Relaxed structures from a DFT study of Mo substituting for Rh at the Σ3 (112)[1-10] symmetric tilt grain boundary in CsCl-type RhAl

They can include metastable forms and reference structures, such as a clean host or a free molecule. Learned potentials proposed many of the starting structures, and made any amorphous part.

A periodic cell (Al96MoRh95), relaxed in r2SCAN with the first 24 atoms held:
192
Lattice="8.4246 5.159 0 -8.4246 5.159 0 0 0 29.5467" pbc="T T T"
Rh -2.107 2.631 0
Rh 2.106 2.631 0
Al -6.319 5.204 0
Al -2.106 5.204 0
Al 2.106 5.204 0
Al 6.318 5.204 0
Rh -2.106 7.79 0
Rh 2.106 7.79 0
Al 0 1.769 1.339
Al -4.212 6.928 1.339
Al 0 6.928 1.339
Al 4.212 6.928 1.339
Rh -4.213 4.329 1.374
Rh 0 4.329 1.374
Rh 4.213 4.329 1.374
Rh 0 9.488 1.374
Al 0 1.769 28.207
Rh -4.213 4.329 28.173
Rh 0 4.329 28.173
Rh 4.213 4.329 28.173
Al -4.212 6.928 28.207
Al 0 6.928 28.207
Al 4.212 6.928 28.207
Rh 0 9.488 28.173
Al -2.105 3.461 2.48
Al 2.107 3.461 2.481
Rh -6.318 6.055 2.509
Rh -2.105 6.055 2.51
Rh 2.107 6.054 2.509
Rh 6.32 6.054 2.509
Al -2.105 8.62 2.481
Al 2.107 8.62 2.48
Al 0.002 0.019 3.726
Al -4.211 5.178 3.725
Al 0.002 5.178 3.726
Al 4.215 5.178 3.726
Rh -4.211 2.592 3.774
Rh 0.001 2.593 3.774
Rh 4.213 2.593 3.774
Rh 0.002 7.752 3.774
Al -2.103 1.728 4.943
Al 2.108 1.729 4.943
Al -2.103 6.888 4.943
Al 2.109 6.888 4.943
Rh -6.316 4.313 4.953
Rh -2.104 4.312 4.953
Rh 2.109 4.313 4.953
Rh 6.321 4.313 4.952
Rh 0.004 0.863 6.173
Al -4.209 3.449 6.172
Al 0.004 3.45 6.172
Al 4.216 3.45 6.173
Rh -4.209 6.022 6.173
Rh 0.005 6.023 6.172
Rh 4.216 6.021 6.174
Al 0.003 8.609 6.174
Rh -2.101 2.582 7.383
Rh 2.111 2.584 7.384
Al -6.314 5.163 7.386
Al -2.101 5.162 7.38
Al 2.111 5.163 7.386
Al 6.323 5.162 7.384
Rh -2.101 7.743 7.382
Rh 2.111 7.743 7.383
Al 0.006 1.717 8.595
Rh -4.206 4.304 8.591
Rh 0.006 4.304 8.591
Rh 4.218 4.303 8.595
Al -4.207 6.877 8.596
Al 0.007 6.877 8.596
Al 4.218 6.876 8.596
Rh 0.005 9.462 8.595
Al -2.099 3.436 9.823
Al 2.114 3.439 9.827
Rh -6.313 6.013 9.813
Rh -2.099 6.012 9.806
Rh 2.114 6.013 9.814
Rh 6.326 6.015 9.811
Al -2.099 8.6 9.828
Al 2.113 8.598 9.827
Rh 0.011 2.574 10.99
Al -4.211 5.145 11.042
Al 0.014 5.145 11.043
Al 4.222 5.15 11.047
Rh -4.209 7.731 10.992
Rh 0.013 7.732 10.992
Rh 4.217 7.732 10.99
Al 0.006 10.31 11.047
Rh -2.098 4.26 12.245
Al -2.097 6.866 12.236
Al -2.097 1.705 12.289
Al 2.119 1.704 12.296
Rh -6.319 4.271 12.26
Rh 2.123 4.271 12.26
Rh 6.327 4.291 12.25
Al 2.111 6.862 12.296
Rh 0.017 0.857 13.4
Al -4.204 3.412 13.429
Al 0.009 3.411 13.429
Al 4.207 3.421 13.446
Rh -4.193 6.003 13.382
Rh 0.002 6.003 13.382
Rh 4.215 6.016 13.401
Al 0.021 8.579 13.448
Rh -2.096 2.517 14.773
Rh 2.076 2.546 14.773
Al -6.28 5.136 14.773
Al -2.093 5.054 14.773
Al 2.088 5.136 14.773
Al 6.331 5.084 14.773
Mo -2.099 7.615 14.773
Rh 2.158 7.705 14.774
Rh 0.016 0.857 16.146
Al -4.204 3.412 16.118
Al 0.009 3.411 16.117
Al 4.207 3.422 16.1
Rh 4.215 6.016 16.146
Al 0.021 8.578 16.099
Rh -4.193 6.004 16.164
Rh 0.002 6.003 16.165
Al -2.097 1.705 17.257
Al 2.119 1.704 17.25
Rh -6.319 4.271 17.286
Rh -2.098 4.26 17.302
Rh 2.123 4.271 17.287
Rh 6.327 4.291 17.296
Al -2.097 6.865 17.311
Al 2.111 6.863 17.251
Al -4.211 5.145 18.504
Al 0.014 5.144 18.504
Al 4.222 5.15 18.499
Al 0.006 10.309 18.499
Rh 0.011 2.574 18.557
Rh -4.21 7.731 18.555
Rh 0.013 7.732 18.555
Rh 4.217 7.732 18.557
Al -2.1 3.436 19.724
Al 2.113 3.439 19.72
Rh -6.313 6.013 19.733
Rh -2.099 6.012 19.74
Rh 2.114 6.013 19.733
Rh 6.326 6.014 19.735
Al -2.1 8.6 19.719
Al 2.113 8.598 19.719
Al 0.006 1.717 20.951
Rh -4.207 4.304 20.956
Rh 0.006 4.304 20.956
Rh 4.218 4.303 20.952
Al -4.207 6.877 20.95
Al 0.007 6.877 20.951
Al 4.218 6.876 20.951
Rh 0.005 9.462 20.952
Rh -2.101 2.582 22.164
Rh 2.111 2.583 22.163
Al -6.314 5.163 22.161
Al -2.101 5.162 22.167
Al 2.111 5.163 22.161
Al 6.323 5.162 22.162
Rh -2.101 7.742 22.165
Rh 2.111 7.743 22.163
Rh 0.004 0.862 23.373
Al -4.209 3.449 23.374
Al 0.004 3.449 23.374
Al 4.216 3.449 23.373
Rh -4.209 6.022 23.374
Rh 0.005 6.022 23.374
Rh 4.216 6.021 23.373
Al 0.004 8.608 23.373
Al -2.103 1.728 24.604
Al 2.109 1.728 24.603
Rh -6.316 4.312 24.593
Rh -2.103 4.312 24.594
Rh 2.109 4.312 24.593
Rh 6.321 4.312 24.594
Al -2.103 6.887 24.604
Al 2.109 6.887 24.603
Al 0.002 0.019 25.821
Rh -4.211 2.592 25.772
Rh 0.002 2.593 25.772
Rh 4.214 2.593 25.772
Al -4.211 5.178 25.821
Al 0.002 5.178 25.821
Al 4.215 5.178 25.821
Rh 0.002 7.752 25.773
Rh -6.318 6.054 27.037
Rh -2.105 6.055 27.037
Rh 2.107 6.054 27.037
Rh 6.319 6.054 27.038
Al -2.105 3.461 27.067
Al 2.107 3.461 27.066
Al -2.105 8.62 27.066
Al 2.107 8.62 27.067

A periodic cell (Al96MoRh95), relaxed in r2SCAN with the first 24 atoms held:
192
Lattice="8.4246 5.159 0 -8.4246 5.159 0 0 0 29.5467" pbc="T T T"
Rh -2.107 2.631 0
Rh 2.106 2.631 0
Al -6.319 5.204 0
Al -2.106 5.204 0
Al 2.106 5.204 0
Al 6.318 5.204 0
Rh -2.106 7.79 0
Rh 2.106 7.79 0
Al 0 1.769 1.339
Al -4.212 6.928 1.339
Al 0 6.928 1.339
Al 4.212 6.928 1.339
Rh -4.213 4.329 1.374
Rh 0 4.329 1.374
Rh 4.213 4.329 1.374
Rh 0 9.488 1.374
Al 0 1.769 28.207
Rh -4.213 4.329 28.173
Rh 0 4.329 28.173
Rh 4.213 4.329 28.173
Al -4.212 6.928 28.207
Al 0 6.928 28.207
Al 4.212 6.928 28.207
Rh 0 9.488 28.173
Al -2.105 3.456 2.481
Al 2.107 3.455 2.48
Rh -6.318 6.049 2.51
Rh -2.105 6.049 2.509
Rh 2.107 6.049 2.509
Rh 6.32 6.049 2.509
Al -2.105 8.615 2.481
Al 2.107 8.615 2.481
Al 0.002 0.009 3.726
Al -4.21 5.168 3.727
Al 0.002 5.168 3.726
Al 4.215 5.168 3.725
Rh -4.211 2.583 3.775
Rh 0.002 2.583 3.774
Rh 4.214 2.582 3.773
Rh 0.002 7.741 3.774
Al -2.103 1.714 4.943
Al 2.109 1.714 4.944
Al -2.104 6.873 4.944
Al 2.109 6.873 4.943
Rh -6.316 4.298 4.954
Rh -2.103 4.298 4.953
Rh 2.109 4.299 4.951
Rh 6.321 4.299 4.951
Rh 0.004 0.844 6.173
Al -4.208 3.431 6.174
Al 0.004 3.43 6.173
Al 4.216 3.43 6.171
Rh -4.208 6.003 6.173
Rh 0.004 6.003 6.173
Rh 4.216 6.002 6.172
Al 0.003 8.589 6.173
Rh -2.1 2.56 7.383
Rh 2.112 2.562 7.38
Al -6.313 5.14 7.388
Al -2.102 5.14 7.387
Al 2.111 5.14 7.383
Al 6.324 5.14 7.383
Rh -2.102 7.721 7.38
Rh 2.11 7.719 7.382
Al 0.01 1.688 8.596
Rh -4.206 4.272 8.594
Rh 0.008 4.273 8.592
Rh 4.219 4.277 8.591
Al -4.207 6.848 8.599
Al 0.002 6.847 8.596
Al 4.218 6.846 8.59
Rh 0.004 9.432 8.592
Al -2.09 3.406 9.832
Al 2.118 3.405 9.829
Rh -6.31 5.98 9.807
Rh -2.1 5.981 9.807
Rh 2.11 5.981 9.809
Rh 6.329 5.981 9.809
Al -2.104 8.564 9.829
Al 2.105 8.565 9.832
Rh 0.025 2.527 10.994
Al -4.204 5.109 11.044
Al 0.002 5.107 11.043
Al 4.22 5.11 11.038
Rh -4.204 7.699 10.993
Rh -0.008 7.687 10.994
Rh 4.22 7.686 10.979
Al 0.014 10.266 11.043
Rh -2.075 4.219 12.25
Al -2.093 1.673 12.282
Al 2.13 1.671 12.308
Rh -6.332 4.219 12.25
Rh 2.108 4.251 12.255
Rh 6.333 4.25 12.255
Al -2.113 6.829 12.307
Al 2.111 6.832 12.283
Rh 0.002 0.813 13.399
Al -4.204 3.311 13.392
Al 0.014 3.363 13.43
Al 4.221 3.369 13.418
Rh 0.016 5.972 13.398
Rh 4.222 5.952 13.397
Al 0.003 8.522 13.43
Mo -4.203 5.907 13.547
Rh -2.093 2.515 14.77
Rh 2.082 2.566 14.812
Al -6.384 5.113 14.79
Al -2.02 5.112 14.789
Al 2.109 5.12 14.775
Al 6.336 5.12 14.775
Rh -2.065 7.724 14.81
Rh 2.113 7.675 14.77
Al -0.001 3.436 16.118
Al 4.22 3.431 16.104
Al -4.204 3.463 16.056
Rh 4.222 6.03 16.146
Al 0.018 8.595 16.118
Rh 0.007 0.873 16.166
Rh -4.203 6.044 16.162
Rh 0.012 6.032 16.166
Al -2.108 1.739 17.256
Al 2.116 1.743 17.264
Rh -6.299 4.308 17.289
Rh -2.111 4.308 17.289
Rh 2.114 4.307 17.298
Rh 6.326 4.307 17.297
Al -2.099 6.902 17.264
Al 2.125 6.898 17.257
Al 0.007 0.017 18.507
Rh -4.205 2.608 18.542
Al -4.205 5.177 18.523
Al 0.008 5.176 18.507
Al 4.219 5.179 18.501
Rh 0.002 2.604 18.554
Rh 4.22 2.605 18.564
Rh 0.012 7.762 18.555
Al -2.102 3.463 19.723
Al 2.112 3.465 19.723
Rh -6.315 6.039 19.735
Rh -2.097 6.039 19.735
Rh 2.113 6.041 19.733
Rh 6.324 6.041 19.733
Al -2.1 8.624 19.723
Al 2.114 8.622 19.723
Al 4.218 6.901 20.946
Al 0.004 1.74 20.953
Rh -4.207 4.326 20.957
Rh 0.005 4.325 20.953
Rh 4.218 4.33 20.956
Al -4.207 6.902 20.954
Al 0.007 6.899 20.953
Rh 0.006 9.485 20.953
Rh -2.102 2.603 22.164
Rh 2.11 2.603 22.164
Al -6.315 5.183 22.164
Al -2.101 5.183 22.164
Al 2.111 5.183 22.163
Al 6.322 5.183 22.163
Rh -2.101 7.762 22.164
Rh 2.112 7.762 22.164
Rh 0.003 0.878 23.374
Al -4.209 3.465 23.377
Al 0.003 3.465 23.375
Al 4.216 3.466 23.375
Rh -4.209 6.038 23.374
Rh 0.004 6.037 23.374
Rh 4.216 6.039 23.374
Al 0.004 8.624 23.374
Al -2.104 1.741 24.605
Al 2.108 1.741 24.604
Rh -6.316 4.325 24.594
Rh -2.104 4.325 24.595
Rh 2.109 4.325 24.595
Rh 6.321 4.325 24.594
Al -2.104 6.9 24.604
Al 2.109 6.9 24.604
Al 0.002 0.027 25.822
Rh -4.211 2.601 25.773
Rh 0.001 2.601 25.773
Rh 4.214 2.601 25.773
Al -4.211 5.186 25.822
Al 0.002 5.186 25.822
Al 4.214 5.186 25.822
Rh 0.002 7.76 25.773
Rh -6.318 6.059 27.037
Rh -2.105 6.059 27.037
Rh 2.107 6.059 27.038
Rh 6.319 6.059 27.038
Al -2.105 3.466 27.067
Al 2.107 3.466 27.067
Al -2.105 8.625 27.066
Al 2.107 8.625 27.067

A periodic cell (Al96MoRh95), relaxed in r2SCAN with the first 24 atoms held:
192
Lattice="8.4246 5.159 0 -8.4246 5.159 0 0 0 29.5467" pbc="T T T"
Rh -2.107 2.631 0
Rh 2.106 2.631 0
Al -6.319 5.204 0
Al -2.106 5.204 0
Al 2.106 5.204 0
Al 6.318 5.204 0
Rh -2.106 7.79 0
Rh 2.106 7.79 0
Al 0 1.769 1.339
Al -4.212 6.928 1.339
Al 0 6.928 1.339
Al 4.212 6.928 1.339
Rh -4.213 4.329 1.374
Rh 0 4.329 1.374
Rh 4.213 4.329 1.374
Rh 0 9.488 1.374
Al 0 1.769 28.207
Rh -4.213 4.329 28.173
Rh 0 4.329 28.173
Rh 4.213 4.329 28.173
Al -4.212 6.928 28.207
Al 0 6.928 28.207
Al 4.212 6.928 28.207
Rh 0 9.488 28.173
Al -2.105 3.461 2.48
Al 2.107 3.46 2.48
Rh -6.317 6.053 2.508
Rh -2.105 6.054 2.509
Rh 2.107 6.054 2.508
Rh 6.32 6.053 2.508
Al -2.105 8.619 2.482
Al 2.107 8.619 2.481
Al 0.002 0.017 3.726
Al -4.21 5.177 3.726
Al 0.003 5.177 3.726
Al 4.215 5.176 3.726
Rh -4.211 2.592 3.771
Rh 0.003 2.591 3.771
Rh 4.214 2.591 3.774
Rh 0.002 7.75 3.773
Al -2.103 1.727 4.941
Al 2.109 1.725 4.944
Rh -2.103 4.313 4.948
Al -2.103 6.886 4.947
Al 2.11 6.884 4.944
Rh -6.316 4.31 4.951
Rh 2.11 4.31 4.951
Rh 6.321 4.309 4.952
Rh 0.003 0.859 6.168
Al -4.209 3.447 6.171
Al 0.005 3.447 6.171
Al 4.217 3.445 6.176
Rh -4.209 6.018 6.172
Rh 0.005 6.018 6.172
Rh 4.218 6.019 6.167
Al 0.003 8.604 6.176
Rh -2.1 2.59 7.365
Rh 2.108 2.575 7.378
Al -6.317 5.155 7.385
Al -2.101 5.16 7.385
Al 2.115 5.155 7.385
Al 6.323 5.161 7.387
Rh -2.101 7.737 7.387
Rh 2.114 7.734 7.378
Al -0.001 1.711 8.594
Rh -4.209 4.296 8.59
Rh 0.009 4.296 8.59
Rh 4.217 4.291 8.585
Al -4.211 6.867 8.6
Al 0.012 6.867 8.601
Al 4.225 6.869 8.594
Rh 0.007 9.451 8.585
Al -2.099 3.432 9.824
Al 2.114 3.426 9.827
Rh -6.328 5.994 9.804
Rh -2.099 6 9.807
Rh 2.131 5.995 9.804
Rh 6.326 6.035 9.775
Al -2.099 8.592 9.839
Al 2.112 8.585 9.827
Rh 0.013 2.576 10.994
Al -4.21 5.145 11.043
Al 0.013 5.145 11.043
Al 4.22 5.145 11.05
Rh -4.242 7.698 10.984
Rh 0.046 7.697 10.983
Rh 4.215 7.735 10.995
Al 0.008 10.305 11.05
Al -2.098 1.71 12.298
Al 2.122 1.707 12.289
Rh -6.304 4.275 12.264
Rh -2.098 4.273 12.258
Rh 2.107 4.274 12.265
Mo 6.326 4.285 12.275
Al -2.098 6.865 12.291
Al 2.107 6.867 12.288
Rh 0.058 0.885 13.424
Al -4.208 3.402 13.432
Al 0.011 3.403 13.431
Al 4.219 3.396 13.44
Rh -4.204 5.983 13.414
Rh 0.009 5.984 13.413
Rh 4.17 6.043 13.424
Al 0.01 8.555 13.439
Rh -2.097 2.545 14.786
Rh 2.136 2.546 14.793
Al -6.303 5.128 14.775
Al -2.095 5.11 14.775
Al 2.111 5.128 14.775
Al 6.328 5.105 14.76
Rh -2.097 7.645 14.826
Rh 2.094 7.705 14.793
Rh 0.009 0.838 16.147
Al -4.208 3.398 16.113
Al 0.012 3.396 16.113
Al 4.234 3.397 16.118
Rh 4.221 5.998 16.147
Al -0.005 8.555 16.117
Rh -4.201 5.992 16.16
Rh 0.007 5.991 16.16
Al -2.098 1.708 17.254
Al 2.115 1.708 17.258
Rh -6.315 4.276 17.293
Rh -2.098 4.27 17.298
Rh 2.119 4.276 17.293
Rh 6.326 4.284 17.296
Al -2.098 6.863 17.278
Al 2.114 6.867 17.258
Al -4.207 5.148 18.508
Al 0.009 5.147 18.508
Al 4.22 5.153 18.505
Al 0.006 10.312 18.504
Rh -4.206 2.577 18.555
Rh 0.008 2.577 18.555
Rh -4.205 7.735 18.556
Rh 0.007 7.735 18.556
Al -2.1 3.44 19.724
Al 2.112 3.441 19.723
Rh -6.313 6.016 19.733
Rh -2.1 6.016 19.738
Rh 2.113 6.016 19.733
Rh 6.325 6.019 19.737
Al -2.1 8.601 19.724
Al 2.113 8.6 19.722
Al 0.005 1.72 20.952
Rh -4.207 4.307 20.956
Rh 0.005 4.307 20.956
Rh 4.218 4.306 20.954
Al -4.207 6.878 20.953
Al 0.005 6.878 20.953
Al 4.218 6.879 20.952
Rh 0.005 9.465 20.954
Rh -2.102 2.586 22.166
Rh 2.111 2.585 22.164
Al -6.314 5.165 22.163
Al -2.102 5.165 22.166
Al 2.111 5.165 22.163
Al 6.323 5.166 22.163
Rh -2.101 7.745 22.166
Rh 2.11 7.744 22.164
Rh 0.004 0.865 23.374
Al -4.209 3.451 23.375
Al 0.004 3.451 23.375
Al 4.216 3.452 23.375
Rh -4.209 6.024 23.375
Rh 0.004 6.024 23.375
Rh 4.216 6.024 23.374
Al 0.004 8.611 23.375
Al -2.104 1.73 24.604
Al 2.109 1.73 24.604
Rh -6.316 4.314 24.595
Rh -2.103 4.314 24.596
Rh 2.109 4.314 24.594
Rh 6.321 4.314 24.595
Al -2.103 6.889 24.605
Al 2.109 6.889 24.604
Al 0.002 0.02 25.822
Rh -4.211 2.594 25.773
Rh 0.002 2.594 25.773
Rh 4.214 2.594 25.773
Al -4.21 5.179 25.822
Al 0.002 5.179 25.822
Al 4.214 5.179 25.822
Rh 0.002 7.753 25.773
Rh -6.317 6.055 27.037
Rh -2.105 6.056 27.038
Rh 2.107 6.055 27.038
Rh 6.319 6.055 27.038
Al -2.106 3.462 27.067
Al 2.107 3.462 27.067
Al -2.105 8.621 27.067
Al 2.107 8.621 27.067

A slab (Al96MoRh95), relaxed in r2SCAN with the first 24 atoms held:
192
Lattice="8.4246 5.159 0 -8.4246 5.159 0 0 0 41.01" pbc="T T F"
Rh -4.213 4.344 18.525
Rh 0 4.344 18.525
Rh 4.213 4.344 18.525
Rh 0 9.503 18.525
Al 0 1.785 18.557
Al -4.212 6.944 18.557
Al 0 6.944 18.557
Al 4.212 6.944 18.557
Rh -2.107 2.648 19.896
Rh 2.106 2.648 19.896
Al -6.319 5.22 19.896
Al -2.106 5.22 19.896
Al 2.106 5.22 19.896
Al 6.318 5.22 19.896
Rh -2.106 7.807 19.896
Rh 2.106 7.807 19.896
Al 0 1.784 21.236
Al -4.212 6.943 21.236
Al 0 6.943 21.236
Al 4.212 6.943 21.236
Rh -4.213 4.344 21.27
Rh 0 4.344 21.27
Rh 4.213 4.344 21.27
Rh 0 9.503 21.27
Al -4.217 3.422 6.515
Al -0.005 3.422 6.515
Al 4.207 3.422 6.515
Al -0.005 8.581 6.515
Rh -0.005 0.833 6.59
Rh -4.217 5.992 6.59
Rh -0.005 5.992 6.59
Rh 4.207 5.992 6.59
Al -2.112 1.674 7.528
Al 2.1 1.674 7.528
Al -2.112 6.833 7.528
Al 2.1 6.833 7.528
Rh -6.323 4.23 7.653
Rh -2.111 4.23 7.653
Rh 2.101 4.23 7.653
Rh 6.313 4.23 7.653
Rh -0.007 2.568 8.917
Al -4.219 5.153 8.86
Al -0.007 5.153 8.86
Al 4.206 5.153 8.86
Rh -4.219 7.727 8.917
Rh -0.007 7.727 8.917
Rh 4.205 7.727 8.917
Al -0.007 10.312 8.86
Al -2.113 3.44 10.04
Al 2.099 3.44 10.04
Al -2.113 8.599 10.04
Al 2.099 8.599 10.04
Rh -6.325 6.023 10.102
Rh -2.113 6.023 10.102
Rh 2.1 6.023 10.102
Rh 6.312 6.023 10.102
Al -0.006 1.722 11.296
Rh -4.218 4.301 11.306
Rh -0.006 4.301 11.306
Rh 4.206 4.301 11.306
Al -4.218 6.881 11.296
Al -0.006 6.881 11.296
Al 4.207 6.881 11.296
Rh -0.006 9.46 11.306
Rh -2.112 2.6 12.523
Rh 2.101 2.6 12.523
Al -6.323 5.171 12.502
Al -2.111 5.171 12.502
Al 2.101 5.171 12.502
Al 6.313 5.171 12.502
Rh -2.112 7.758 12.523
Rh 2.101 7.759 12.523
Rh -0.004 0.874 13.722
Al -4.216 3.461 13.722
Al -0.004 3.461 13.722
Al 4.208 3.461 13.722
Rh -4.216 6.033 13.722
Rh -0.004 6.033 13.722
Rh 4.208 6.033 13.722
Al -0.004 8.62 13.722
Al -2.109 1.743 14.948
Al 2.103 1.743 14.948
Rh -6.322 4.329 14.946
Rh -2.109 4.329 14.946
Rh 2.103 4.329 14.946
Rh 6.315 4.329 14.946
Al -2.109 6.902 14.948
Al 2.103 6.902 14.948
Rh -4.214 2.606 16.123
Rh -0.002 2.606 16.123
Rh 4.21 2.606 16.123
Rh -0.002 7.765 16.123
Al -0.002 0.033 16.169
Al -4.214 5.192 16.169
Al -0.002 5.192 16.169
Al 4.21 5.192 16.169
Al -2.107 3.476 17.414
Al 2.105 3.476 17.414
Rh -6.319 6.069 17.388
Rh -2.107 6.069 17.387
Rh 2.105 6.069 17.387
Rh 6.317 6.069 17.387
Al -2.107 8.635 17.414
Al 2.105 8.635 17.414
Al -2.107 3.475 22.377
Al 2.105 3.475 22.377
Rh -6.319 6.069 22.406
Rh -2.107 6.068 22.406
Rh 2.105 6.069 22.406
Rh 6.317 6.069 22.406
Al -2.107 8.634 22.377
Al 2.106 8.634 22.377
Al -0.002 0.033 23.623
Al -4.214 5.192 23.625
Al -0.002 5.192 23.624
Al 4.21 5.192 23.625
Rh -4.214 2.607 23.673
Rh -0.002 2.607 23.67
Rh 4.21 2.607 23.671
Rh -0.002 7.766 23.67
Al -2.109 1.741 24.841
Al 2.103 1.741 24.84
Rh 2.103 4.325 24.849
Rh 6.316 4.326 24.849
Al -2.109 6.9 24.84
Al 2.103 6.9 24.841
Rh -6.321 4.325 24.851
Rh -2.109 4.325 24.851
Rh -0.004 0.877 26.068
Al -4.216 3.464 26.078
Al -0.003 3.462 26.073
Al 4.208 3.462 26.074
Rh -4.216 6.038 26.07
Rh -0.004 6.036 26.068
Rh 4.208 6.034 26.074
Al -0.004 8.621 26.073
Rh -2.111 2.593 27.279
Rh 2.102 2.594 27.276
Al -6.322 5.172 27.28
Al -2.112 5.173 27.28
Al 2.102 5.172 27.281
Al 6.312 5.172 27.281
Rh -2.112 7.753 27.276
Rh 2.1 7.752 27.279
Al -0.005 1.726 28.502
Rh -4.219 4.319 28.492
Rh -0.003 4.312 28.486
Rh 4.206 4.31 28.497
Al -4.218 6.889 28.517
Al -0.007 6.885 28.502
Al 4.206 6.89 28.509
Rh -0.008 9.472 28.486
Al -2.112 3.442 29.718
Al 2.106 3.435 29.717
Rh -6.327 6.019 29.691
Rh -2.111 6.018 29.691
Rh 2.101 6.018 29.698
Rh 6.311 6.018 29.698
Al -2.119 8.594 29.716
Al 2.099 8.601 29.718
Rh -4.219 2.591 30.898
Rh -0.005 2.571 30.899
Rh -4.219 7.732 30.928
Rh -0.009 7.729 30.898
Al -4.22 5.17 31.003
Al -0.012 5.151 30.965
Al 4.205 5.154 30.968
Al -0.003 10.31 30.964
Al -2.119 1.712 32.141
Al 2.098 1.698 32.137
Rh -6.336 4.28 32.101
Rh -2.105 4.28 32.102
Rh 2.087 4.286 32.094
Rh 6.324 4.286 32.094
Al -2.111 6.857 32.138
Al 2.105 6.871 32.14
Rh 4.206 5.964 33.338
Rh -0.027 0.788 33.358
Al -0.014 3.38 33.429
Rh 0.014 5.946 33.358
Al 0.001 8.539 33.429
Al -4.219 3.386 33.461
Al 4.205 3.485 33.512
Mo -4.219 6.023 33.562
Rh -2.105 2.528 34.426
Rh 2.074 2.508 34.423
Rh -2.085 7.668 34.423
Rh 2.092 7.686 34.425
Al 2.122 5.116 34.508
Al 6.29 5.118 34.508
Al -6.453 5.074 34.571
Al -1.985 5.077 34.572
